Relaxed structures from a DFT study of Ru(acac)3 adsorbed on Ru(0001) precovered with 7.5 H per nm²

They can include metastable forms and reference structures, such as a clean host or a free molecule. Learned potentials proposed many of the starting structures, and made any amorphous part.

A slab (C15H33O6Ru101), relaxed in rev-vdW-DF2 with the first 50 atoms held:
155
Lattice="13.5531 0 0 -6.7765 11.7373 0 0 0 30" pbc="T T F"
Ru 0 1.565 6
Ru 2.711 1.565 6
Ru 5.421 1.565 6
Ru 8.132 1.565 6
Ru 10.842 1.565 6
Ru -1.355 3.912 6
Ru 1.355 3.912 6
Ru 4.066 3.912 6
Ru 6.777 3.912 6
Ru 9.487 3.912 6
Ru -2.711 6.26 6
Ru 0 6.26 6
Ru 2.711 6.26 6
Ru 5.421 6.26 6
Ru 8.132 6.26 6
Ru -4.066 8.607 6
Ru -1.355 8.607 6
Ru 1.355 8.607 6
Ru 4.066 8.607 6
Ru 6.776 8.607 6
Ru -5.421 10.955 6
Ru -2.711 10.955 6
Ru 0 10.955 6
Ru 2.711 10.955 6
Ru 5.421 10.955 6
Ru 1.355 0.782 8.138
Ru 4.066 0.782 8.138
Ru 6.777 0.782 8.138
Ru 9.487 0.782 8.138
Ru 12.198 0.782 8.138
Ru 0 3.13 8.138
Ru 2.711 3.13 8.138
Ru 5.421 3.13 8.138
Ru 8.132 3.13 8.138
Ru 10.843 3.13 8.138
Ru -1.355 5.477 8.138
Ru 1.355 5.477 8.138
Ru 4.066 5.477 8.138
Ru 6.777 5.477 8.138
Ru 9.487 5.477 8.138
Ru -2.711 7.825 8.138
Ru 0 7.825 8.138
Ru 2.711 7.825 8.138
Ru 5.421 7.825 8.138
Ru 8.132 7.825 8.138
Ru -4.066 10.172 8.138
Ru -1.355 10.172 8.138
Ru 1.355 10.172 8.138
Ru 4.066 10.172 8.138
Ru 6.777 10.172 8.138
Ru 8.124 1.571 10.241
Ru 0.003 1.565 10.252
Ru 2.71 1.557 10.252
Ru 5.42 1.564 10.271
Ru 10.849 1.572 10.254
Ru -1.363 3.907 10.259
Ru 1.356 3.913 10.289
Ru 4.066 3.916 10.262
Ru 6.773 3.915 10.283
Ru 9.508 3.906 10.278
Ru -2.706 6.254 10.265
Ru -0.008 6.266 10.261
Ru 2.709 6.264 10.258
Ru 5.423 6.268 10.268
Ru 8.135 6.255 10.271
Ru -4.062 8.605 10.27
Ru -1.354 8.599 10.259
Ru 1.361 8.603 10.262
Ru 4.061 8.608 10.273
Ru 6.774 8.602 10.274
Ru 0.002 10.949 10.254
Ru 5.421 10.947 10.259
Ru -5.426 10.957 10.252
Ru -2.709 10.954 10.276
Ru 2.721 10.95 10.272
Ru 1.386 0.786 12.323
Ru 6.742 0.802 12.332
Ru 9.434 0.813 12.307
Ru 0.011 3.111 12.331
Ru 8.107 3.131 12.344
Ru 1.372 5.452 12.348
Ru 5.42 7.834 12.336
Ru -4.092 10.171 12.337
Ru -1.38 10.208 12.342
Ru 1.335 10.169 12.335
Ru 6.82 10.158 12.307
Ru 4.05 0.797 12.374
Ru 12.275 0.779 12.384
Ru 2.705 3.104 12.369
Ru 5.411 3.123 12.365
Ru -1.346 5.455 12.396
Ru 4.069 5.462 12.351
Ru 6.754 5.494 12.403
Ru 9.483 5.467 12.39
Ru -2.728 7.837 12.394
Ru 2.722 7.778 12.376
Ru 8.121 7.843 12.366
Ru 0.028 7.871 12.411
Ru 4.108 10.189 12.377
Ru 10.797 3.029 12.472
H 5.43 0.004 13.435
H 6.765 2.32 13.431
H -0.001 4.681 13.43
H 2.727 4.668 13.423
H 5.398 4.713 13.436
H 8.14 4.694 13.423
H 10.856 4.658 13.397
H -1.33 7.037 13.379
H -4.06 7.052 13.424
H 6.752 7.084 13.444
H -2.728 9.397 13.418
H 2.691 1.548 13.476
O 9.392 1.124 14.343
O 1.014 9.821 14.275
C 0.749 8.444 14.423
O 4.469 10.671 14.361
C 5.389 11.71 14.437
C 11.807 1.366 14.5
C 10.485 2.008 14.479
C 1.991 7.616 14.483
H 1.757 6.542 14.588
H 7.035 10.311 14.738
H -0.96 1.995 14.933
H 0.648 0.271 15.145
Ru 2.591 10.913 15.151
C 6.629 11.25 15.168
H 9.302 3.613 15.316
H 3.879 5.996 15.4
H -1.151 8.825 15.4
C 10.222 3.057 15.543
C 3 7.976 15.453
H 11.055 3.772 15.602
H -0.511 7.173 15.64
C -0.238 8.234 15.559
H 4.986 7.309 15.91
C 3.954 6.932 15.967
O 3.093 9.12 15.993
H 6.349 11.027 16.213
O 0.902 11.4 16.157
H 10.094 2.573 16.526
H 0.229 8.559 16.508
O 3.722 11.651 16.627
H 5.83 1.427 16.995
H 3.729 6.737 17.028
C 7.619 0.295 17.265
H -1.211 11.528 17.612
C 10.061 0.398 17.742
C 6.224 0.667 17.69
C 8.725 0.632 18.069
H 11.884 1.412 18.233
C 11.159 0.738 18.715
H 6.194 1.066 18.711
H 8.522 1.099 19.032
H 4.925 11.558 18.989
H 10.77 1.211 19.623

A slab (C15H33O6Ru101), relaxed in rev-vdW-DF2 with the first 50 atoms held:
155
Lattice="13.5531 0 0 -6.7765 11.7373 0 0 0 30" pbc="T T F"
Ru 0 1.565 6
Ru 2.711 1.565 6
Ru 5.421 1.565 6
Ru 8.132 1.565 6
Ru 10.842 1.565 6
Ru -1.355 3.912 6
Ru 1.355 3.912 6
Ru 4.066 3.912 6
Ru 6.777 3.912 6
Ru 9.487 3.912 6
Ru -2.711 6.26 6
Ru 0 6.26 6
Ru 2.711 6.26 6
Ru 5.421 6.26 6
Ru 8.132 6.26 6
Ru -4.066 8.607 6
Ru -1.355 8.607 6
Ru 1.355 8.607 6
Ru 4.066 8.607 6
Ru 6.776 8.607 6
Ru -5.421 10.955 6
Ru -2.711 10.955 6
Ru 0 10.955 6
Ru 2.711 10.955 6
Ru 5.421 10.955 6
Ru 1.355 0.782 8.138
Ru 4.066 0.782 8.138
Ru 6.777 0.782 8.138
Ru 9.487 0.782 8.138
Ru 12.198 0.782 8.138
Ru 0 3.13 8.138
Ru 2.711 3.13 8.138
Ru 5.421 3.13 8.138
Ru 8.132 3.13 8.138
Ru 10.843 3.13 8.138
Ru -1.355 5.477 8.138
Ru 1.355 5.477 8.138
Ru 4.066 5.477 8.138
Ru 6.777 5.477 8.138
Ru 9.487 5.477 8.138
Ru -2.711 7.825 8.138
Ru 0 7.825 8.138
Ru 2.711 7.825 8.138
Ru 5.421 7.825 8.138
Ru 8.132 7.825 8.138
Ru -4.066 10.172 8.138
Ru -1.355 10.172 8.138
Ru 1.355 10.172 8.138
Ru 4.066 10.172 8.138
Ru 6.777 10.172 8.138
Ru 8.14 1.557 10.245
Ru 0.003 10.954 10.245
Ru -0.003 1.561 10.273
Ru 2.699 1.565 10.28
Ru 5.416 1.57 10.263
Ru 10.852 1.557 10.264
Ru -1.346 3.902 10.271
Ru 1.363 3.898 10.257
Ru 4.075 3.905 10.263
Ru 6.774 3.904 10.265
Ru 9.496 3.904 10.296
Ru -2.7 6.255 10.261
Ru 0.004 6.255 10.259
Ru 2.713 6.261 10.271
Ru 5.418 6.256 10.264
Ru 8.133 6.256 10.267
Ru -4.064 8.605 10.278
Ru -1.355 8.604 10.274
Ru 1.359 8.607 10.269
Ru 4.065 8.607 10.261
Ru 6.776 8.605 10.269
Ru -5.425 10.959 10.27
Ru -2.717 10.967 10.261
Ru 2.708 10.956 10.252
Ru 5.42 10.962 10.26
Ru 6.769 0.767 12.337
Ru 9.501 0.784 12.318
Ru 12.164 0.78 12.331
Ru 8.144 3.113 12.346
Ru 10.848 3.104 12.344
Ru 2.714 3.161 12.339
Ru -1.351 5.463 12.349
Ru 1.358 5.473 12.315
Ru 4.086 5.461 12.329
Ru 6.761 10.148 12.335
Ru -4.069 10.156 12.343
Ru -1.362 10.162 12.334
Ru 4.09 0.774 12.368
Ru 5.477 3.167 12.381
Ru 6.762 5.483 12.352
Ru 9.501 5.457 12.396
Ru -2.706 7.811 12.401
Ru 0 7.809 12.388
Ru 2.715 7.796 12.391
Ru 5.42 7.799 12.395
Ru 8.141 7.822 12.397
Ru 1.368 10.202 12.357
Ru 4.048 10.199 12.353
Ru 1.319 0.697 12.46
Ru 0.007 3.154 12.463
H 10.859 4.645 13.432
H 8.17 4.712 13.387
H -1.326 7.031 13.437
H 4.069 7.018 13.442
H 6.765 7.036 13.434
H 9.484 7.038 13.443
H 1.358 7.081 13.417
H -5.431 9.407 13.422
H -2.709 9.411 13.42
H 0.008 9.409 13.394
H 2.713 9.442 13.417
H 5.388 9.41 13.399
O 4.745 0.708 14.289
C 6.098 1.094 14.367
C 6.3 2.575 14.391
H 7.394 2.809 14.446
O 2.364 3.332 14.366
C 0.373 1.029 14.507
C 0.999 3.549 14.497
O 1.648 0.56 14.558
C 0.07 2.463 14.555
H 11.898 0.32 14.944
H -0.886 2.7 15.033
H 1.313 5.643 14.984
H 6.4 10.808 15.049
C 12.947 0.128 15.229
H -0.36 5.069 15.242
Ru 3.213 1.669 15.275
C 0.701 4.79 15.308
H 7.09 4.976 15.293
H -0.111 10.97 15.324
C 6.824 0.312 15.448
H 7.904 0.516 15.402
C 5.617 3.381 15.389
H 5.453 5.477 15.816
C 6.207 4.678 15.87
O 4.561 3.007 15.986
H 13.055 0.327 16.313
O 3.726 0.092 16.433
H 6.44 0.611 16.441
H 0.968 4.572 16.356
O 1.978 2.316 16.722
H 6.488 4.557 16.929
H -3.447 9.309 17.186
C -3.693 11.412 17.457
C 1.599 1.644 17.755
H -0.292 2.63 17.996
C -3.243 10.066 17.96
C 2.052 0.372 18.112
H -2.155 10.075 18.122
C 0.584 2.36 18.607
H -3.75 9.78 18.888
H 1.016 3.299 18.984
H -5.157 11.653 19
H 0.258 1.75 19.457

A slab (C15H33O6Ru101), relaxed in rev-vdW-DF2 with the first 50 atoms held:
155
Lattice="13.5531 0 0 -6.7765 11.7373 0 0 0 30" pbc="T T F"
Ru 0 1.565 6
Ru 2.711 1.565 6
Ru 5.421 1.565 6
Ru 8.132 1.565 6
Ru 10.842 1.565 6
Ru -1.355 3.912 6
Ru 1.355 3.912 6
Ru 4.066 3.912 6
Ru 6.777 3.912 6
Ru 9.487 3.912 6
Ru -2.711 6.26 6
Ru 0 6.26 6
Ru 2.711 6.26 6
Ru 5.421 6.26 6
Ru 8.132 6.26 6
Ru -4.066 8.607 6
Ru -1.355 8.607 6
Ru 1.355 8.607 6
Ru 4.066 8.607 6
Ru 6.776 8.607 6
Ru -5.421 10.955 6
Ru -2.711 10.955 6
Ru 0 10.955 6
Ru 2.711 10.955 6
Ru 5.421 10.955 6
Ru 1.355 0.782 8.138
Ru 4.066 0.782 8.138
Ru 6.777 0.782 8.138
Ru 9.487 0.782 8.138
Ru 12.198 0.782 8.138
Ru 0 3.13 8.138
Ru 2.711 3.13 8.138
Ru 5.421 3.13 8.138
Ru 8.132 3.13 8.138
Ru 10.843 3.13 8.138
Ru -1.355 5.477 8.138
Ru 1.355 5.477 8.138
Ru 4.066 5.477 8.138
Ru 6.777 5.477 8.138
Ru 9.487 5.477 8.138
Ru -2.711 7.825 8.138
Ru 0 7.825 8.138
Ru 2.711 7.825 8.138
Ru 5.421 7.825 8.138
Ru 8.132 7.825 8.138
Ru -4.066 10.172 8.138
Ru -1.355 10.172 8.138
Ru 1.355 10.172 8.138
Ru 4.066 10.172 8.138
Ru 6.777 10.172 8.138
Ru 8.14 1.561 10.25
Ru 0.003 1.563 10.278
Ru 2.699 1.565 10.28
Ru 5.418 1.568 10.256
Ru 10.859 1.564 10.256
Ru -1.345 3.905 10.27
Ru 1.357 3.891 10.261
Ru 4.067 3.904 10.263
Ru 6.775 3.902 10.257
Ru 9.494 3.902 10.281
Ru -2.709 6.257 10.256
Ru 0.003 6.256 10.256
Ru 2.713 6.259 10.271
Ru 5.42 6.257 10.269
Ru 8.134 6.26 10.262
Ru -4.062 8.61 10.274
Ru -1.353 8.609 10.266
Ru 1.36 8.608 10.266
Ru 4.066 8.605 10.262
Ru 6.778 8.607 10.272
Ru -5.423 10.96 10.276
Ru -2.717 10.963 10.26
Ru 0.005 10.95 10.251
Ru 2.707 10.954 10.256
Ru 5.422 10.957 10.26
Ru 9.542 0.786 12.328
Ru 12.159 0.775 12.321
Ru 2.709 3.162 12.344
Ru -1.358 5.537 12.328
Ru 1.349 5.486 12.313
Ru 4.081 5.462 12.328
Ru 6.773 5.479 12.325
Ru -1.372 10.138 12.34
Ru 6.766 10.149 12.339
Ru -4.067 10.157 12.346
Ru 4.099 0.772 12.352
Ru 6.755 0.776 12.363
Ru 10.816 3.101 12.371
Ru 5.488 3.177 12.364
Ru 8.133 3.155 12.356
Ru 9.493 5.481 12.359
Ru -2.679 7.776 12.369
Ru -0.019 7.796 12.361
Ru 2.714 7.798 12.391
Ru 5.42 7.795 12.399
Ru 8.146 7.803 12.398
Ru 1.378 10.17 12.382
Ru 4.068 10.193 12.354
Ru 1.331 0.696 12.484
Ru 0.02 3.145 12.552
H 8.16 0.034 13.337
H -1.415 3.979 13.343
H 9.495 3.894 13.44
H 4.069 7.012 13.442
H 6.782 7.028 13.432
H 1.346 7.058 13.409
H -5.424 9.398 13.418
H -2.696 9.39 13.414
H -0.011 9.391 13.399
H 2.714 9.41 13.42
H 5.396 9.401 13.407
H -4.044 7.006 13.455
O 4.726 0.762 14.29
C 6.079 1.142 14.381
C 6.292 2.624 14.372
H 7.391 2.855 14.421
O 2.401 3.328 14.38
C 0.457 0.98 14.548
C 1.031 3.52 14.529
O 1.741 0.544 14.587
C 0.131 2.406 14.614
H 11.997 0.24 14.982
H 1.304 5.622 14.993
H 6.511 10.738 15.049
H -0.816 2.616 15.121
H 7.074 5.052 15.14
C 13.049 0.052 15.256
Ru 3.249 1.705 15.331
C 0.727 4.755 15.346
H -0.341 5.009 15.316
C 5.629 3.451 15.369
H -0.128 11.042 15.388
C 6.767 0.39 15.508
H 7.84 0.63 15.525
C 6.238 4.758 15.791
H 5.478 5.552 15.787
O 4.594 3.083 16.003
H 13.165 0.224 16.344
H 1.037 4.553 16.385
O 3.795 0.153 16.505
H 6.314 0.686 16.471
O 2.012 2.342 16.784
H 6.608 4.653 16.824
H -3.283 9.375 17.275
C -3.61 11.469 17.537
C 1.645 1.675 17.822
H -0.273 2.608 18.058
C -3.127 10.14 18.052
C 2.124 0.414 18.189
H -2.045 10.186 18.244
C 0.614 2.375 18.668
H 1.02 3.333 19.026
H -3.647 9.837 18.968
H -5.073 11.693 19.082
H 0.309 1.77 19.53

A slab (C15H33O6Ru101), relaxed in rev-vdW-DF2 with the first 50 atoms held:
155
Lattice="13.5531 0 0 -6.7765 11.7373 0 0 0 30" pbc="T T F"
Ru 0 1.565 6
Ru 2.711 1.565 6
Ru 5.421 1.565 6
Ru 8.132 1.565 6
Ru 10.842 1.565 6
Ru -1.355 3.912 6
Ru 1.355 3.912 6
Ru 4.066 3.912 6
Ru 6.777 3.912 6
Ru 9.487 3.912 6
Ru -2.711 6.26 6
Ru 0 6.26 6
Ru 2.711 6.26 6
Ru 5.421 6.26 6
Ru 8.132 6.26 6
Ru -4.066 8.607 6
Ru -1.355 8.607 6
Ru 1.355 8.607 6
Ru 4.066 8.607 6
Ru 6.776 8.607 6
Ru -5.421 10.955 6
Ru -2.711 10.955 6
Ru 0 10.955 6
Ru 2.711 10.955 6
Ru 5.421 10.955 6
Ru 1.355 0.782 8.138
Ru 4.066 0.782 8.138
Ru 6.777 0.782 8.138
Ru 9.487 0.782 8.138
Ru 12.198 0.782 8.138
Ru 0 3.13 8.138
Ru 2.711 3.13 8.138
Ru 5.421 3.13 8.138
Ru 8.132 3.13 8.138
Ru 10.843 3.13 8.138
Ru -1.355 5.477 8.138
Ru 1.355 5.477 8.138
Ru 4.066 5.477 8.138
Ru 6.777 5.477 8.138
Ru 9.487 5.477 8.138
Ru -2.711 7.825 8.138
Ru 0 7.825 8.138
Ru 2.711 7.825 8.138
Ru 5.421 7.825 8.138
Ru 8.132 7.825 8.138
Ru -4.066 10.172 8.138
Ru -1.355 10.172 8.138
Ru 1.355 10.172 8.138
Ru 4.066 10.172 8.138
Ru 6.777 10.172 8.138
Ru 8.126 1.57 10.236
Ru 0.003 1.564 10.252
Ru 2.71 1.557 10.251
Ru 5.419 1.562 10.265
Ru 10.85 1.571 10.25
Ru -1.364 3.908 10.258
Ru 1.355 3.914 10.289
Ru 4.068 3.913 10.264
Ru 6.775 3.912 10.282
Ru 9.506 3.903 10.283
Ru -2.706 6.254 10.267
Ru -0.009 6.264 10.258
Ru 2.709 6.264 10.261
Ru 5.423 6.262 10.259
Ru 8.139 6.253 10.268
Ru -4.06 8.606 10.27
Ru -1.353 8.598 10.263
Ru 1.36 8.601 10.263
Ru 4.062 8.608 10.281
Ru 6.777 8.602 10.268
Ru 2.721 10.946 10.273
Ru 5.42 10.946 10.261
Ru -5.425 10.959 10.252
Ru -2.71 10.954 10.278
Ru 0.001 10.956 10.256
Ru 1.386 0.786 12.325
Ru 6.743 0.83 12.317
Ru 9.429 0.813 12.3
Ru 0.012 3.113 12.329
Ru 5.427 3.112 12.345
Ru 8.086 3.111 12.332
Ru 1.371 5.453 12.348
Ru 5.473 7.808 12.344
Ru -4.094 10.17 12.337
Ru -1.375 10.209 12.346
Ru 1.324 10.173 12.327
Ru 6.826 10.162 12.305
Ru 4.063 0.804 12.373
Ru 12.274 0.78 12.382
Ru 2.702 3.108 12.369
Ru 4.067 5.448 12.351
Ru -1.346 5.455 12.397
Ru 6.755 5.471 12.397
Ru 9.486 5.468 12.392
Ru -2.73 7.838 12.395
Ru 2.684 7.763 12.418
Ru 8.119 7.84 12.36
Ru 0.022 7.878 12.413
Ru 4.111 10.227 12.417
Ru 10.788 3.033 12.472
H 4.088 8.537 13.292
H 5.429 0.045 13.436
H -0.005 4.678 13.431
H 2.73 4.672 13.43
H 5.412 4.692 13.437
H 8.122 4.678 13.416
H 10.858 4.653 13.398
H -1.332 7.036 13.379
H -4.061 7.053 13.425
H -2.727 9.403 13.416
H 2.699 1.551 13.47
H 6.77 7.073 13.464
O 9.352 1.158 14.333
O 0.991 9.853 14.268
C 0.688 8.482 14.431
O 4.467 10.753 14.394
C 12.148 0.064 14.458
C 11.766 1.452 14.495
C 10.432 2.062 14.477
C 1.905 7.625 14.527
H 1.645 6.56 14.65
H 7.022 10.425 14.8
H -1.013 2.102 14.918
H 0.63 0.397 15.151
Ru 2.568 10.948 15.159
C 6.615 11.373 15.204
H 9.218 3.646 15.307
H -1.221 8.92 15.369
C 10.142 3.1 15.543
H 3.759 5.991 15.469
C 2.918 7.987 15.495
H 10.963 3.827 15.616
H -0.621 7.259 15.644
C -0.323 8.313 15.552
C 3.85 6.932 16.027
H 4.888 7.291 15.967
O 3.057 9.145 15.993
O 0.875 11.41 16.167
H 6.341 11.186 16.258
H 10.007 2.608 16.521
H 0.134 8.641 16.505
O 3.688 11.698 16.636
H 5.748 1.337 17.031
H 3.619 6.753 17.089
C 7.583 0.279 17.29
C 6.182 0.606 17.73
H -1.22 11.44 17.677
C 10.024 0.422 17.759
C 8.685 0.621 18.098
H 11.825 1.474 18.25
C 11.121 0.776 18.728
H 6.152 1.018 18.746
H 4.911 11.606 18.986
H 8.476 1.066 19.069
H 10.728 1.228 19.646

A slab (C15H33O6Ru101, net moment 1.2 μB), relaxed in rev-vdW-DF2 with the first 50 atoms held:
155
Lattice="13.5531 0 0 -6.7765 11.7373 0 0 0 30" pbc="T T F"
Ru 0 1.565 6
Ru 2.711 1.565 6
Ru 5.421 1.565 6
Ru 8.132 1.565 6
Ru 10.842 1.565 6
Ru -1.355 3.912 6
Ru 1.355 3.912 6
Ru 4.066 3.912 6
Ru 6.777 3.912 6
Ru 9.487 3.912 6
Ru -2.711 6.26 6
Ru 0 6.26 6
Ru 2.711 6.26 6
Ru 5.421 6.26 6
Ru 8.132 6.26 6
Ru -4.066 8.607 6
Ru -1.355 8.607 6
Ru 1.355 8.607 6
Ru 4.066 8.607 6
Ru 6.776 8.607 6
Ru -5.421 10.955 6
Ru -2.711 10.955 6
Ru 0 10.955 6
Ru 2.711 10.955 6
Ru 5.421 10.955 6
Ru 1.355 0.782 8.138
Ru 4.066 0.782 8.138
Ru 6.777 0.782 8.138
Ru 9.487 0.782 8.138
Ru 12.198 0.782 8.138
Ru 0 3.13 8.138
Ru 2.711 3.13 8.138
Ru 5.421 3.13 8.138
Ru 8.132 3.13 8.138
Ru 10.843 3.13 8.138
Ru -1.355 5.477 8.138
Ru 1.355 5.477 8.138
Ru 4.066 5.477 8.138
Ru 6.777 5.477 8.138
Ru 9.487 5.477 8.138
Ru -2.711 7.825 8.138
Ru 0 7.825 8.138
Ru 2.711 7.825 8.138
Ru 5.421 7.825 8.138
Ru 8.132 7.825 8.138
Ru -4.066 10.172 8.138
Ru -1.355 10.172 8.138
Ru 1.355 10.172 8.138
Ru 4.066 10.172 8.138
Ru 6.777 10.172 8.138
Ru 5.423 1.563 10.247
Ru -0.005 1.562 10.259
Ru 2.711 1.563 10.264
Ru 8.132 1.562 10.272
Ru 10.846 1.561 10.254
Ru -1.354 3.912 10.275
Ru 1.356 3.914 10.27
Ru 4.069 3.91 10.266
Ru 6.777 3.914 10.266
Ru 9.493 3.911 10.27
Ru -2.712 6.257 10.265
Ru 0.003 6.259 10.265
Ru 2.715 6.262 10.254
Ru 5.424 6.259 10.275
Ru 8.132 6.263 10.266
Ru -4.061 8.603 10.266
Ru -1.352 8.611 10.269
Ru 1.355 8.607 10.264
Ru 4.061 8.607 10.275
Ru 6.775 8.606 10.269
Ru -5.422 10.954 10.266
Ru -2.707 10.953 10.273
Ru 0.005 10.958 10.258
Ru 2.713 10.953 10.277
Ru 5.425 10.957 10.261
Ru 9.504 0.799 12.346
Ru 2.709 3.144 12.327
Ru 8.148 3.138 12.338
Ru 10.83 3.108 12.342
Ru 1.369 5.463 12.342
Ru -0.002 7.821 12.34
Ru -1.336 10.159 12.346
Ru 6.767 10.159 12.328
Ru 1.363 0.783 12.368
Ru 4.065 0.795 12.366
Ru 6.775 0.776 12.363
Ru 12.176 0.776 12.354
Ru 0.02 3.118 12.374
Ru 5.416 3.128 12.366
Ru 6.798 5.449 12.368
Ru -1.339 5.48 12.365
Ru 4.037 5.451 12.37
Ru 9.484 5.462 12.37
Ru -2.695 7.828 12.366
Ru 2.705 7.816 12.368
Ru 8.119 7.84 12.371
Ru 5.431 7.854 12.373
Ru -4.078 10.179 12.366
Ru 1.348 10.17 12.366
Ru 4.108 10.19 12.354
H 2.69 0.007 13.448
H 8.115 0.008 13.429
H -0.011 1.543 13.436
H 5.427 1.553 13.444
H 0.024 4.712 13.439
H 5.424 4.66 13.434
H 10.828 4.681 13.417
H -4.059 7.045 13.408
H 4.021 7.033 13.419
H 6.79 7.066 13.425
H -2.69 9.374 13.421
H 2.694 9.382 13.412
H 0.481 7.811 14.501
H 8.489 2.773 14.595
H -1.15 7.922 15.274
H 7.628 4.146 15.39
C -0.08 7.803 15.476
H 2.862 1.303 15.645
C 8.085 3.165 15.562
H 5.441 3.432 15.805
H 0.125 6.819 15.919
C 7.126 2.162 16.123
H 3.178 2.999 16.096
C 5.753 2.465 16.198
H 8.967 3.261 16.213
C 0.437 8.928 16.319
O -0.242 10.013 16.278
C 3.298 1.957 16.419
O 7.652 1.038 16.45
C 4.741 1.589 16.614
H 2.15 7.789 16.88
C 1.637 8.738 17.036
O 4.934 0.428 17.145
H 2.735 1.782 17.347
Ru -0.041 11.467 17.657
C 2.26 9.671 17.868
H 4.346 10.101 17.985
H 3.961 8.372 18.214
O 1.762 10.81 18.22
C 3.628 9.394 18.428
O -0.917 10.168 18.888
O 6.884 1.155 19.043
H 3.629 9.567 19.514
C -1.212 10.425 20.114
C 6.457 1.032 20.25
H -2.837 9.049 20.32
H 6.22 3.123 20.642
H -1.263 8.397 20.794
C -1.896 9.295 20.835
C -0.947 11.631 20.782
C 6.685 2.244 21.113
H 7.764 2.448 21.179
H -1.256 11.688 21.825
H -2.11 9.54 21.881
H 6.28 2.116 22.122
